Relaxed structures: amorphous SiO2/HfO2 with an oxide layer of 75% Ag and 25% Sc

Each slab has the added oxide between SiO2 below and HfO2 above. Learned potentials melted, quenched and relaxed it. DFT then relaxed only its middle, for up to 12 steps.

A slab (Ag6Hf24O102Sc2Si24), relaxed in r2SCAN:
158
Lattice="10.5 0 0 0 10.5 0 0 0 28" pbc="T T F"
O 0.204 5.249 5.402
O 2.096 7.242 5.535
O 9.776 2.42 5.656
O 7.37 8.236 5.74
O 7.091 1.838 5.802
O 10 7.893 5.757
O 4.869 7.239 5.871
O 8.949 10.359 5.866
Si 0.604 6.722 6.022
Si 10.411 3.842 6.239
Si 8.625 1.405 6.288
Si 8.78 8.806 6.338
O 4.255 3.054 6.407
Si 3.409 7.758 6.38
O 3.461 9.398 6.404
Si 6.324 7.329 6.592
Si 5.748 2.313 6.689
O 1.421 3.504 6.821
O 7.015 5.874 6.782
O 5.224 0.851 7.211
O 9.135 4.276 7.151
Si 2.862 2.906 7.328
Si 3.783 0.12 7.435
O 2.651 1.291 7.398
O 6.499 3.457 7.561
Si 7.624 4.631 7.606
O 0.657 6.54 7.639
O 8.755 1.414 7.931
O 3.221 7.095 7.858
O 8.639 8.682 7.987
O 6.136 8.044 8.056
Si 1.826 6.92 8.681
O 3.176 3.6 8.787
Si 7.291 8.768 8.946
O 3.758 9.966 8.896
O 7.843 4.937 9.169
O 7.026 10.352 9.194
Si 8.391 0.817 9.372
O 1.734 8.26 9.556
O 1.896 5.659 9.736
O 0.752 3.201 9.812
O 1.477 0.223 10.03
Si 2.153 4.065 9.978
O 7.634 7.631 10.038
Si 2.606 9.58 9.963
O 9.412 10.268 10.053
O 8.607 2.208 10.238
Si 7.346 6.043 10.325
Si 10.069 2.717 10.827
O 5.814 5.922 10.91
Si 0.209 10.466 11.022
O 2.849 3.755 11.418
O 3.28 9.451 11.416
O 8.302 5.903 11.638
O 0.037 1.442 11.728
O 9.923 3.954 11.802
O 0.358 9.311 12.076
O 6.175 8.127 12.231
Si 5.39 6.697 12.323
Ag 8.889 8.239 12.353
O 2.903 1.349 12.518
Si 8.859 4.791 12.658
Si 3.165 2.948 12.814
Si 3.429 10.314 12.784
O 3.913 7.066 12.855
Ag 1.377 7.61 13.021
Ag 7.725 1.571 13.123
O 5.02 10.417 13.095
O 7.648 9.981 13.174
O 7.773 3.77 13.315
O 4.661 3.075 13.438
Si 6.223 9.316 13.363
O 5.899 5.871 13.634
O 9.63 5.346 13.949
O 2.106 3.438 13.958
O 2.615 9.704 14.043
Ag 0.873 1.109 14.075
Hf 5.829 4.14 14.77
O 2.203 6.623 14.815
O 5.858 8.637 14.805
Ag 9.636 7.436 14.943
Hf 4.303 7.027 14.977
Ag 4.398 1.221 15.253
O 9.565 1.758 15.269
Hf 8.882 3.785 15.293
O 7.06 2.606 15.412
O 4.099 5.05 15.407
Hf 2.043 4.758 15.467
O 7.449 5.214 15.558
Sc 1.97 9.118 15.937
O 8.621 9.625 15.973
O 0.119 4.39 16.134
Si 9.449 0.48 16.347
O 3.529 8.057 16.535
O 0.536 0.147 16.639
O 0.549 7.833 16.624
Sc 6.844 8.954 16.747
O 3.063 0.229 16.836
O 5.741 7.025 16.778
O 6.013 0.438 16.862
O 5.614 3.883 17.055
O 2.225 3.908 17.331
Hf 7.052 2.18 17.396
O 8.534 3.877 17.523
Hf 7.101 5.683 17.497
O 8.693 1.106 17.633
O 8.294 7.303 17.717
Hf 0.191 3.914 18.134
Hf 4.619 0.327 18.423
Hf 1.692 0.459 18.39
Hf 4.289 7.538 18.439
Hf 10.19 7.58 18.35
Hf 4.062 3.916 18.492
O 3.396 5.795 18.541
O 3.299 1.906 18.716
O 5.869 9.053 18.691
O 0.405 5.748 18.846
O 0.652 2.145 18.881
O 0.586 9.266 18.949
O 3.252 9.355 18.884
O 5.844 2.104 18.958
O 5.888 5.645 19.014
O 4.603 0.43 20.573
O 9.855 0.431 20.572
O 4.603 3.93 20.575
O 9.854 3.929 20.57
O 4.604 7.429 20.571
O 9.853 7.436 20.571
O 1.882 0.434 20.766
O 7.132 0.428 20.772
O 1.882 3.933 20.768
O 7.13 3.927 20.768
O 1.881 7.435 20.764
O 7.131 7.431 20.77
Hf 0.768 2.183 21.055
Hf 6.016 2.177 21.058
Hf 0.768 5.685 21.052
Hf 6.017 5.679 21.057
Hf 0.765 9.185 21.053
Hf 6.017 9.18 21.058
Hf 3.351 0.431 22.158
Hf 8.605 0.429 22.16
Hf 3.353 3.932 22.16
Hf 8.604 3.929 22.155
Hf 3.351 7.433 22.155
Hf 8.604 7.432 22.158
O 4.648 2.18 22.532
O 9.899 2.183 22.528
O 4.65 5.684 22.531
O 9.9 5.684 22.525
O 4.642 9.18 22.525
O 9.895 9.185 22.527
O 2.206 2.184 22.584
O 7.457 2.18 22.585
O 2.208 5.685 22.579
O 7.459 5.679 22.58
O 2.201 9.184 22.583
O 7.453 9.181 22.591

A slab (Ag6Hf24O102Sc2Si24), relaxed in r2SCAN:
158
Lattice="10.5 0 0 0 10.5 0 0 0 28" pbc="T T F"
O 7.592 0.254 5.016
O 5.003 0.852 5.006
O 8.409 8.034 5.021
O 10.147 10.115 5.242
O 2.281 0.068 5.292
O 7.334 5.437 5.393
O 4.732 4.597 5.456
Si 8.635 9.6 5.543
O 6.743 2.852 5.561
Si 6.46 1.243 5.676
O 2.041 4.934 5.729
Si 3.574 0.929 5.804
O 3.147 2.494 5.759
O 9.927 5.965 5.826
Si 8.407 6.592 5.851
Si 6.264 4.363 6.011
Si 3.355 4.049 6.144
Si 0.918 10.482 6.19
Si 0.693 5.272 6.597
O 0.814 1.424 6.913
O 8.428 9.501 7.152
O 3.861 0.274 7.28
O 6.341 0.931 7.268
O 0.218 3.897 7.262
O 7.872 6.981 7.343
O 0.94 9.397 7.394
O 5.873 8.886 7.459
O 6.105 4.55 7.643
O 3.555 4.084 7.77
O 1.153 6.205 7.825
Si 7.405 8.448 7.848
Si 5.293 10.36 7.921
Si 0.314 2.493 8.003
O 9.287 2.164 8.396
Si 4.897 4.13 8.683
Si 0.507 9.466 8.982
O 1.235 2.551 9.364
Si 1.038 6.611 9.364
O 9.676 10.328 9.388
O 5.312 2.815 9.517
O 0.18 7.978 9.464
O 7.437 8.356 9.472
O 5.208 10.434 9.518
Si 9.028 1.277 9.723
O 4.694 5.312 9.695
O 1.766 10.079 9.825
O 2.528 6.887 9.895
O 7.502 1.492 10.136
O 0.205 5.476 10.156
O 4.955 7.715 10.313
Si 3.944 6.45 10.541
Si 6.338 2.474 10.733
Si 6.5 7.898 10.716
Si 0.869 2.395 10.942
O 9.858 1.835 11.009
Si 5.209 10.4 11.132
Si 2.166 10.276 11.381
O 6.806 3.824 11.482
O 7.088 6.595 11.457
O 6.357 9.306 11.642
O 5.568 1.391 11.699
O 3.736 10.031 11.667
O 1.854 1.369 11.751
Si 0.084 5.185 11.758
O 0.932 3.709 11.889
O 3.826 5.926 12.012
O 9.035 4.962 12.117
Si 7.434 5.168 12.229
O 1.266 9.369 12.318
O 0.939 6.143 12.654
Ag 8.076 9.465 13.151
Sc 2.592 5.161 13.331
O 6.955 5.288 13.75
O 9.819 8.462 13.853
Si 0.796 9.092 13.866
O 3.182 3.166 14.062
Sc 1.308 2.162 14.166
Ag 4.819 1.876 14.359
O 0.748 0.054 14.612
O 1.918 8.194 14.599
O 9.864 2.46 14.7
O 3.796 5.775 14.775
Ag 7.929 1.534 14.919
O 1.296 4.399 14.885
Ag 9.41 6.899 15.229
O 5.329 7.82 15.165
Hf 6.086 5.998 15.44
O 6.069 0.672 15.543
Ag 7.218 8.944 15.73
Hf 3.43 7.72 15.759
O 1.519 2.038 16.104
Hf 3.108 4.076 16.05
Hf 0.017 3.747 16.306
Hf 0.001 0.564 16.543
O 5.154 4.598 16.517
O 9.255 5.19 16.507
O 7.237 6.633 16.882
O 3.603 9.441 16.933
O 8.947 9.837 16.878
O 2.952 6.294 17.01
O 4.054 2.442 17.058
Hf 5.065 0.521 17.312
O 9.5 2.212 17.294
O 1.639 4.167 17.54
O 1.006 10.262 17.995
O 6.242 9.611 18.063
O 6.348 1.872 18.297
Hf 5.271 3.625 18.26
Hf 8.691 5.911 18.352
O 0.279 6.367 18.447
O 7.09 4.373 18.484
Hf 8.047 9.514 18.723
Ag 1.848 2.208 18.786
Hf 8.203 2.597 18.847
Hf 2.108 5.894 18.803
Hf 2.645 9.523 18.799
O 3.862 0.53 19.165
O 3.183 7.673 19.244
O 8.708 7.747 19.243
O 9.368 4.181 19.32
O 3.773 4.423 19.275
O 8.87 0.725 19.353
O 2.461 2.488 20.933
O 7.709 2.492 20.945
O 2.458 5.992 20.938
O 2.456 9.484 20.933
O 7.703 9.487 20.946
O 7.705 5.994 20.95
O 4.989 2.488 21.135
O 10.236 2.49 21.139
O 4.988 5.988 21.131
O 10.234 5.989 21.138
O 4.985 9.485 21.14
O 10.232 9.485 21.142
Hf 3.876 0.736 21.417
Hf 9.124 0.737 21.428
Hf 3.874 4.237 21.416
Hf 9.122 4.238 21.431
Hf 3.871 7.736 21.419
Hf 9.118 7.738 21.433
Hf 1.214 2.486 22.522
Hf 6.459 2.486 22.528
Hf 1.209 5.986 22.524
Hf 6.453 5.987 22.531
Hf 1.212 9.484 22.523
Hf 6.457 9.485 22.531
O 2.507 0.734 22.887
O 7.754 0.739 22.899
O 2.507 4.233 22.891
O 5.311 4.24 22.948
O 7.753 4.234 22.906
O 2.507 7.739 22.898
O 7.754 7.742 22.911
O 0.067 0.738 22.951
O 5.312 0.738 22.951
O 0.066 4.24 22.953
O 0.065 7.734 22.955
O 5.31 7.734 22.951

A slab (Ag6Hf24O102Sc2Si24), relaxed in r2SCAN:
158
Lattice="10.5 0 0 0 10.5 0 0 0 29" pbc="T T F"
O 1.678 7.81 5.337
O 2.26 10.498 5.57
O 1.025 2.388 5.779
O 1.518 5.007 5.835
O 9.948 6.637 5.802
O 4.038 8.484 5.989
O 7.526 5.428 6.108
Si 1.042 6.544 6.119
Si 2.509 8.99 6.095
Si 2.102 1.363 6.445
O 3.497 2.172 6.435
O 5.747 3.474 6.51
O 9.637 4.157 6.528
O 5.216 6.1 6.47
O 5.687 0.768 6.595
Si 0.705 3.779 6.554
Si 9.001 5.64 6.657
Si 4.978 2.168 7.049
Si 6.244 4.941 6.955
Si 4.938 7.596 6.997
O 6.199 8.6 7.27
O 2.074 9.091 7.648
O 1.365 6.654 7.718
Si 6.011 10.142 7.736
O 1.629 1.094 7.993
O 8.922 6.267 8.148
O 0.963 3.523 8.157
O 7.383 0.137 8.404
O 4.189 7.248 8.366
O 9.574 1.588 8.453
O 6.573 4.87 8.563
Si 1.471 7.997 8.643
O 4.911 2.234 8.692
Si 0.591 2.062 8.797
O 4.709 10.22 8.762
O 10.448 8.305 9.07
Si 8.236 1.189 9.272
Si 9.302 7.205 9.39
O 7.311 2.399 9.754
Si 4.002 7.474 9.955
O 2.362 7.639 9.979
Si 5.722 2.342 10.076
Si 6.086 5.198 10.148
O 7.954 7.833 10.058
O 0.809 2.023 10.346
Si 4.302 10.345 10.323
O 4.802 6.178 10.479
O 8.722 0.375 10.61
O 2.777 0.23 10.673
O 5.489 3.779 10.771
O 9.758 6.414 10.812
O 4.543 8.785 10.802
O 5.273 1.022 10.939
O 7.322 5.652 11.06
Si 1.554 1.051 11.396
Si 8.372 7.123 11.544
O 0.474 0.011 11.976
Si 9.324 10.264 12.006
O 9.176 8.61 12.1
Ag 0.936 5.8 12.188
O 2.128 2.195 12.358
Ag 7.046 4.168 12.892
O 8.045 6.724 13.11
O 8.693 0.448 13.295
O 5.495 6.859 13.603
O 2.268 5.269 13.722
Ag 4.62 9.289 13.737
Si 2.596 2.359 13.881
O 3.992 3.17 13.972
Ag 10.268 7.678 13.956
Si 6.933 7.301 14.177
O 2.907 0.807 14.326
Hf 4.11 5.541 14.364
O 6.927 8.883 14.381
O 6.077 4.512 14.835
O 1.384 2.867 14.871
Sc 7.596 0.214 14.98
O 6.239 1.586 15.155
O 3.36 7.202 15.295
O 9.045 3.367 15.432
O 0.323 6.337 15.528
O 7.469 6.674 15.625
Hf 5.072 2.957 15.828
Si 2.846 0.517 15.946
Hf 1.549 4.773 15.866
O 3.619 4.577 16.042
O 3.832 9.707 15.962
Hf 7.776 4.625 16.154
O 1.323 0.534 16.442
O 8.902 0.703 16.395
Hf 10.373 2.045 16.37
Si 3.751 8.158 16.535
O 3.674 1.731 16.681
O 5.17 7.702 17.143
O 6.915 9.844 17.11
Sc 0.628 7.383 17.209
O 0.603 3.635 17.327
Hf 7.239 7.945 17.344
O 6.294 3.813 17.364
O 1.948 5.795 17.548
O 2.435 8.416 17.508
O 9.366 8.385 17.498
O 8.851 5.241 17.684
Hf 7.85 0.69 18.281
O 9.289 2.179 18.365
Ag 4.117 0.824 18.597
O 6.31 1.703 19.018
Hf 9.532 4.009 19.076
O 7.67 7.428 19.186
O 0.659 7.249 19.28
Hf 2.405 5.451 19.415
Hf 5.954 3.558 19.473
Hf 9.467 8.396 19.591
Hf 2.352 8.786 19.585
O 3.394 7.071 19.697
Ag 5.574 7.259 19.727
O 4.135 4.402 19.813
O 8.173 10.031 19.789
O 7.666 4.374 19.962
O 0.649 4.629 20.026
O 0.58 9.732 19.985
O 3.937 9.855 20.018
O 2.371 3.283 21.672
O 5.873 3.283 21.673
O 9.373 3.285 21.675
O 2.373 8.533 21.661
O 5.87 8.536 21.661
O 9.373 8.539 21.66
O 2.372 0.56 21.856
O 5.872 0.56 21.859
O 9.372 0.564 21.857
O 2.373 5.807 21.867
O 5.873 5.808 21.865
O 9.373 5.81 21.855
Hf 0.621 9.945 22.143
Hf 4.121 9.944 22.141
Hf 7.622 9.947 22.142
Hf 0.621 4.693 22.156
Hf 4.122 4.693 22.157
Hf 7.623 4.692 22.157
Hf 2.373 7.282 23.248
Hf 5.873 7.282 23.248
Hf 9.373 7.28 23.242
Hf 2.372 2.026 23.251
Hf 5.872 2.026 23.253
Hf 9.373 2.026 23.255
O 0.623 3.319 23.628
O 4.121 3.319 23.626
O 7.621 3.319 23.63
O 0.621 8.572 23.614
O 4.12 8.573 23.615
O 7.619 8.572 23.611
O 0.622 0.876 23.674
O 4.12 0.877 23.672
O 7.622 0.877 23.676
O 0.618 6.132 23.677
O 4.123 6.132 23.68
O 7.626 6.133 23.677

A slab (Ag6Hf24O102Sc2Si24), relaxed in r2SCAN:
158
Lattice="10.5 0 0 0 10.5 0 0 0 29" pbc="T T F"
O 5.72 2.302 5.434
O 0.426 2.668 5.369
O 3.056 2.138 5.491
O 8.345 2.953 5.521
O 6.562 4.777 5.999
Si 6.883 3.196 6.129
Si 9.728 3.36 6.229
Si 4.426 1.811 6.282
Si 1.737 2.535 6.324
O 4.343 6.039 6.323
O 10.031 4.957 6.354
O 3.531 8.483 6.402
O 1.696 6.511 6.502
O 4.562 0.267 6.658
Si 3.181 6.99 6.904
Si 5.746 5.693 7.048
O 1.871 3.975 7.093
Si 0.891 5.282 7.194
O 1.403 1.349 7.4
O 6.633 6.939 7.536
Si 4.098 9.515 7.525
O 4.299 2.592 7.705
O 6.863 2.815 7.723
O 9.836 2.84 7.783
O 9.449 0.381 8.258
Si 0.095 1.511 8.356
O 5.412 4.876 8.409
O 5.341 8.984 8.414
Si 5.512 3.273 8.524
O 3.284 7.019 8.538
O 7.892 8.933 8.586
O 0.522 5.616 8.733
Si 6.588 8.017 8.74
O 2.936 9.624 8.676
Si 8.579 10.141 9.413
Si 2.752 8.238 9.515
O 0.654 1.621 9.857
O 1.226 7.854 9.913
O 7.543 0.726 10.072
O 5.668 3.017 10.086
Ag 9.755 3.62 10.084
Si 0.766 6.321 10.197
O 6.37 7.325 10.188
O 9.476 9.587 10.639
O 7.925 4.596 10.774
O 3.649 8.412 10.813
O 1.939 5.519 10.955
O 9.91 6.209 11.062
Si 6.534 3.819 11.216
Si 1.192 1.664 11.422
O 2.711 1.093 11.524
O 5.434 0.554 11.588
Si 6.996 0.984 11.606
O 1.007 3.245 11.738
O 5.693 5.115 11.704
Si 6.217 6.677 11.681
Si 8.748 5.511 11.986
O 7.021 2.545 12.102
Si 9.557 10.042 12.215
O 0.133 0.793 12.279
Si 1.829 4.604 12.316
O 7.688 6.694 12.349
Si 4.043 0.721 12.422
Si 3.77 8.274 12.412
O 8.039 0.145 12.553
O 5.193 7.498 12.624
O 3.294 4.047 12.68
O 2.524 7.559 13.061
O 3.902 9.748 13.091
O 9.069 4.526 13.161
O 9.994 8.879 13.201
O 1.079 5.326 13.525
O 4.207 1.792 13.593
Si 3.401 3.145 14.085
O 1.801 2.829 14.351
Hf 1.062 8.105 14.451
Sc 10.403 4.013 14.688
Ag 3.904 6.115 14.671
O 1.536 9.927 14.776
O 4.308 4.026 15.037
Ag 8.867 9.647 15.444
Sc 1.381 1.203 15.572
Ag 3.837 9.697 15.624
O 10.179 7.809 15.844
O 10.125 2.165 15.932
O 2.538 7.516 15.879
O 10.038 5.126 16.134
O 3.173 1.729 16.15
Ag 5.784 3.433 16.521
Ag 6.486 0.89 17.114
Hf 9.702 6.662 17.364
O 8.502 10.487 17.478
O 4.555 0.001 17.636
O 7.93 7.928 17.612
O 1.151 0.659 17.713
O 7.954 5.436 17.703
O 4.63 5.494 17.698
Hf 3.046 6.92 17.682
O 4.878 7.974 17.671
Hf 9.628 1.64 17.798
O 1.184 6.078 17.893
O 7.867 2.645 18.041
Hf 3.296 1.554 18.076
Hf 6.4 6.742 18.201
O 4.999 2.555 18.601
O 2.565 3.331 18.795
O 2.675 8.442 18.919
O 10.139 8.373 18.854
O 10.173 3.21 18.975
Hf 8.191 9.336 19.149
Hf 8.268 4.192 19.207
Hf 4.791 9.361 19.245
Hf 1.079 9.703 19.221
Hf 4.44 4.279 19.286
Hf 1.096 4.626 19.278
O 6.446 0.067 19.678
O 2.939 0.333 19.749
O 9.808 0.339 19.697
O 6.357 5.214 19.703
O 9.773 5.603 19.697
O 6.451 8.042 19.69
O 2.917 5.666 19.765
O 1.126 4.343 21.373
O 4.628 4.343 21.37
O 8.136 4.341 21.373
O 1.126 9.594 21.362
O 4.627 9.595 21.363
O 8.131 9.59 21.365
O 1.126 1.621 21.557
O 4.63 1.621 21.559
O 8.129 1.618 21.554
O 1.124 6.868 21.565
O 4.626 6.867 21.566
O 8.129 6.867 21.566
Hf 2.876 0.507 21.843
Hf 6.378 0.504 21.847
Hf 9.877 0.501 21.843
Hf 2.874 5.754 21.856
Hf 6.377 5.755 21.857
Hf 9.876 5.75 21.86
Hf 1.125 8.342 22.949
Hf 4.624 8.343 22.949
Hf 1.126 3.086 22.953
Hf 4.629 3.09 22.952
Hf 8.13 3.083 22.952
Hf 8.127 8.34 22.952
O 2.878 4.381 23.327
O 6.376 4.381 23.327
O 9.877 4.378 23.335
O 2.873 9.634 23.315
O 6.373 9.636 23.321
O 9.877 9.633 23.321
O 2.877 1.939 23.372
O 6.381 1.939 23.375
O 9.875 1.934 23.373
O 2.874 7.193 23.38
O 6.376 7.195 23.379
O 9.874 7.191 23.382

A slab (Ag6Hf24O102Sc2Si24), relaxed in r2SCAN:
158
Lattice="10.5 0 0 0 10.5 0 0 0 29" pbc="T T F"
O 8.34 2.939 5.349
O 9.342 5.638 5.588
O 2.795 9.296 5.779
O 4.373 0.968 5.937
O 0.444 3.66 5.947
O 0.24 7.899 5.912
Si 9.357 4.074 6.035
O 2.63 5.498 6.053
O 7.881 7.636 6.309
O 5.598 9.187 6.359
O 5.832 3.13 6.477
Si 9.432 7.019 6.456
Si 4.148 9.952 6.484
O 2.979 3.093 6.554
O 5.072 6.774 6.647
Si 1.805 4.212 6.679
Si 1.552 8.604 6.652
Si 4.413 2.364 6.785
Si 7.42 2.819 6.757
Si 6.339 7.835 6.923
Si 3.541 6.37 7.102
O 8.438 3.956 7.433
O 2.469 7.542 7.516
O 0.802 9.751 7.515
O 7.462 1.465 7.69
O 9.897 6.681 7.996
O 1.189 4.68 8.136
O 3.784 10.035 8.077
O 4.423 2.023 8.374
O 3.766 5.393 8.376
O 6.7 7.83 8.501
O 9.77 1.144 8.741
Si 0.62 0.262 8.755
O 1.883 1.278 8.755
Si 3.447 0.871 8.938
Si 0.252 5.694 8.997
Si 8.202 1.289 9.145
O 5.845 4.083 9.385
Si 4.648 5.126 9.664
O 9.569 4.951 9.823
O 7.912 2.685 9.885
O 5.428 6.412 10.148
Si 6.538 7.551 10.074
O 0.674 9.807 10.067
O 1.095 6.463 10.154
O 7.928 0.246 10.367
O 3.706 0.532 10.502
Si 6.768 3.514 10.588
O 8.008 7.074 10.562
O 3.63 4.744 10.846
Si 8.737 5.702 10.988
O 5.888 8.616 11.095
O 7.543 4.691 11.449
O 5.742 2.804 11.586
Si 0.605 9.621 11.667
Si 0.849 6.564 11.776
Si 8.377 0.474 11.995
Si 3.388 0.326 12.077
O 9.837 6.06 12.13
O 1.046 8.126 12.152
O 9.629 9.896 12.212
O 1.774 0.085 12.316
Si 3.502 5.422 12.321
O 9.056 1.903 12.361
O 4.119 6.909 12.403
Si 5.107 8.23 12.495
O 1.902 5.635 12.594
O 4.108 9.521 12.737
O 3.782 1.668 12.886
O 7.159 0.191 12.992
Si 4.928 2.826 13
O 4.183 4.285 13.276
O 6.147 7.869 13.632
Ag 7.615 4.24 13.717
Sc 9.934 2.435 14.094
O 6.004 2.541 14.134
Ag 1.81 9.36 14.599
O 9.694 4.196 14.883
Hf 6.966 0.702 14.988
O 0.839 1.468 15.071
O 8.739 1.466 15.434
O 7.244 5.667 15.468
Hf 6.665 7.656 15.546
O 7.452 9.427 15.611
Ag 2.326 2.573 15.953
Ag 1.781 6.809 15.976
O 10.143 6.879 15.995
Ag 6.153 3.697 16.232
O 4.948 7.927 16.263
O 0.44 9.391 16.289
O 5.635 1.219 16.388
Hf 8.979 5.277 16.391
Hf 10.285 0.668 16.702
O 3.736 3.394 17.174
O 8.063 7.093 17.482
O 8.445 3.736 17.598
Hf 9.922 8.138 17.661
O 3.02 6.713 17.777
O 8.947 10.103 17.805
O 3.676 10.313 17.9
Hf 4.667 1.683 18.098
Sc 4.546 8.381 18.142
O 0.968 1.108 18.235
Hf 4.159 5.028 18.342
O 0.149 6.382 18.55
O 5.513 6.436 18.692
O 5.601 3.66 18.819
O 0.93 8.794 18.935
O 6.394 1.317 19.006
O 6.285 8.897 19
Hf 7.528 3.253 19.311
Hf 2.248 10.389 19.315
Hf 1.808 6.965 19.422
Hf 7.298 6.975 19.381
Hf 7.688 10.325 19.364
Ag 0.866 2.793 19.68
O 3.406 1.528 19.823
O 8.712 1.653 19.89
O 8.156 5.15 19.871
O 3.023 5.186 19.887
O 3.272 8.547 19.863
O 8.678 8.482 19.853
O 2.051 3.363 21.518
O 7.303 3.362 21.508
O 2.052 6.861 21.519
O 7.303 6.862 21.508
O 2.051 10.364 21.519
O 7.302 10.363 21.509
O 4.577 3.358 21.713
O 9.829 3.359 21.708
O 4.577 6.857 21.711
O 9.83 6.86 21.706
O 4.577 10.358 21.713
O 9.829 10.358 21.709
Hf 3.464 1.609 22.005
Hf 8.716 1.608 21.993
Hf 3.464 5.108 22.005
Hf 8.716 5.109 21.993
Hf 3.465 8.608 22.003
Hf 8.716 8.608 21.992
Hf 0.799 3.358 23.101
Hf 6.053 3.357 23.095
Hf 0.798 6.858 23.1
Hf 6.053 6.857 23.094
Hf 0.799 10.357 23.101
Hf 6.053 10.357 23.095
O 2.093 1.611 23.477
O 4.906 1.607 23.526
O 7.346 1.611 23.465
O 10.152 1.608 23.521
O 2.093 5.108 23.476
O 4.906 5.108 23.526
O 7.346 5.11 23.463
O 10.152 5.109 23.522
O 2.094 8.61 23.475
O 4.905 8.607 23.526
O 7.345 8.61 23.462
O 10.152 8.607 23.523

A slab (Ag6Hf24O102Sc2Si24), relaxed in r2SCAN:
158
Lattice="10.5 0 0 0 10.5 0 0 0 28" pbc="T T F"
O 6.88 1.986 5.075
O 9.453 3.037 5.065
O 0.9 5.006 5.168
O 8.8 5.603 5.289
O 7.811 8.13 5.31
O 8.746 0.333 5.448
O 3.539 5.602 5.466
O 6.226 5.941 5.568
O 4.389 0.881 5.727
Si 8.409 1.913 5.651
Si 9.922 4.499 5.685
O 1.839 7.519 5.679
O 4.967 3.49 5.774
Si 2.026 5.938 5.932
Si 7.684 6.596 5.911
Si 5.539 1.998 5.998
O 10.185 8.838 5.997
O 2.057 10.131 5.979
Si 4.941 5.082 6.085
Si 8.664 9.329 6.058
Si 1.22 8.806 6.421
Si 3.386 0.126 6.769
O 8.416 2.32 7.222
O 10.035 4.465 7.314
O 5.978 1.661 7.543
O 1.813 5.718 7.533
O 7.998 6.759 7.526
O 3.985 9.291 7.455
O 8.048 9.364 7.578
O 4.933 5.23 7.688
O 3.024 1.074 8.012
O 1.264 8.725 8.043
O 1.68 3.224 8.111
Si 0.859 4.606 8.228
O 5.887 7.891 8.237
Si 7.259 2.281 8.337
Si 7.469 8.053 8.378
Si 4.512 8.521 8.756
Si 2.795 2.346 8.945
O 6.689 3.685 8.982
Si 5.209 4.401 9.042
O 4.108 3.237 9.156
O 3.538 7.363 9.289
O 7.918 1.363 9.52
Si 0.81 9.093 9.531
O 10.159 10.256 9.514
O 0.432 5.088 9.715
O 7.784 8.146 9.937
O 4.891 9.556 9.93
O 0.409 7.7 10.246
O 4.962 5.42 10.297
O 2.091 9.675 10.328
Si 9.122 0.684 10.387
O 2.509 1.767 10.449
Si 3.804 6.516 10.661
Si 0.78 6.225 10.84
O 2.377 5.94 11.137
Si 2.462 0.389 11.329
O 9.874 1.799 11.271
Si 7.754 8.734 11.436
Si 4.772 9.188 11.496
O 8.505 10.148 11.475
O 4.286 7.654 11.732
O 6.289 9.182 12.063
O 3.841 10.375 12.093
O 0.014 6.127 12.239
O 8.316 7.589 12.349
O 1.365 0.56 12.465
Si 0.177 1.674 12.716
O 0.828 3.082 13.093
O 4.479 4.758 13.145
Si 9.499 6.921 13.292
Ag 6.642 5.628 13.386
Sc 2.678 3.826 13.686
O 9.754 0.946 13.843
Ag 6.76 0.065 13.855
Ag 5.612 3.253 14.042
O 10.235 8.165 14.02
O 8.692 5.809 14.115
O 3.102 2.065 14.582
Ag 10 4.165 14.89
Hf 9.629 9.832 15.039
O 2.25 4.942 15.137
Ag 4.521 6.021 15.071
O 6.185 1.616 15.19
O 7.818 8.964 15.162
Hf 4.265 1.06 15.755
Ag 1.191 1.647 16.001
O 3.484 9.906 16.488
O 0.526 9.95 16.51
O 8.728 0.451 16.576
O 8.404 3.46 16.838
O 5.849 6.843 16.84
O 0.644 3.622 16.863
O 8.354 6.797 16.93
O 0.593 6.969 16.918
O 3.151 6.986 16.851
O 5.899 3.529 16.953
Hf 1.783 5.343 17.039
Hf 7.165 8.504 17.007
O 6.02 10.389 16.992
Hf 7.256 1.736 17.202
Sc 1.974 8.6 17.246
Hf 7.278 5.139 17.355
O 3.785 1.757 17.561
O 3.399 4.93 18.264
O 8.639 8.837 18.335
Hf 9.92 0.037 18.351
Hf 9.875 3.385 18.422
Hf 4.475 6.886 18.393
Hf 9.779 6.979 18.423
Hf 4.59 10.224 18.439
Hf 4.651 3.38 18.469
O 8.615 1.687 18.715
O 8.656 5.125 18.771
O 5.891 8.586 18.81
O 3.379 8.654 18.767
O 0.656 1.63 18.855
O 5.923 1.661 18.909
O 0.668 5.222 18.882
O 5.901 5.203 18.91
O 0.629 8.728 18.886
O 4.756 3.414 20.543
O 10.005 3.409 20.534
O 4.756 6.914 20.542
O 10.004 6.912 20.535
O 4.757 10.416 20.542
O 10.006 10.414 20.539
O 2.036 3.415 20.73
O 7.285 3.416 20.736
O 2.035 6.913 20.734
O 7.285 6.917 20.742
O 2.037 10.413 20.733
O 7.286 10.418 20.737
Hf 0.921 1.663 21.015
Hf 6.171 1.667 21.026
Hf 0.923 5.162 21.017
Hf 6.173 5.166 21.027
Hf 0.923 8.664 21.018
Hf 6.174 8.668 21.025
Hf 3.507 3.413 22.125
Hf 8.761 3.414 22.123
Hf 3.509 6.913 22.126
Hf 8.763 6.914 22.126
Hf 3.509 10.413 22.125
Hf 8.76 10.416 22.125
O 2.364 1.666 22.541
O 4.806 1.664 22.502
O 10.059 1.664 22.495
O 2.364 5.163 22.547
O 4.807 5.165 22.501
O 10.059 5.162 22.491
O 2.365 8.665 22.548
O 4.807 8.663 22.498
O 10.059 8.659 22.494
O 7.615 1.667 22.55
O 7.617 5.165 22.552
O 7.617 8.67 22.552
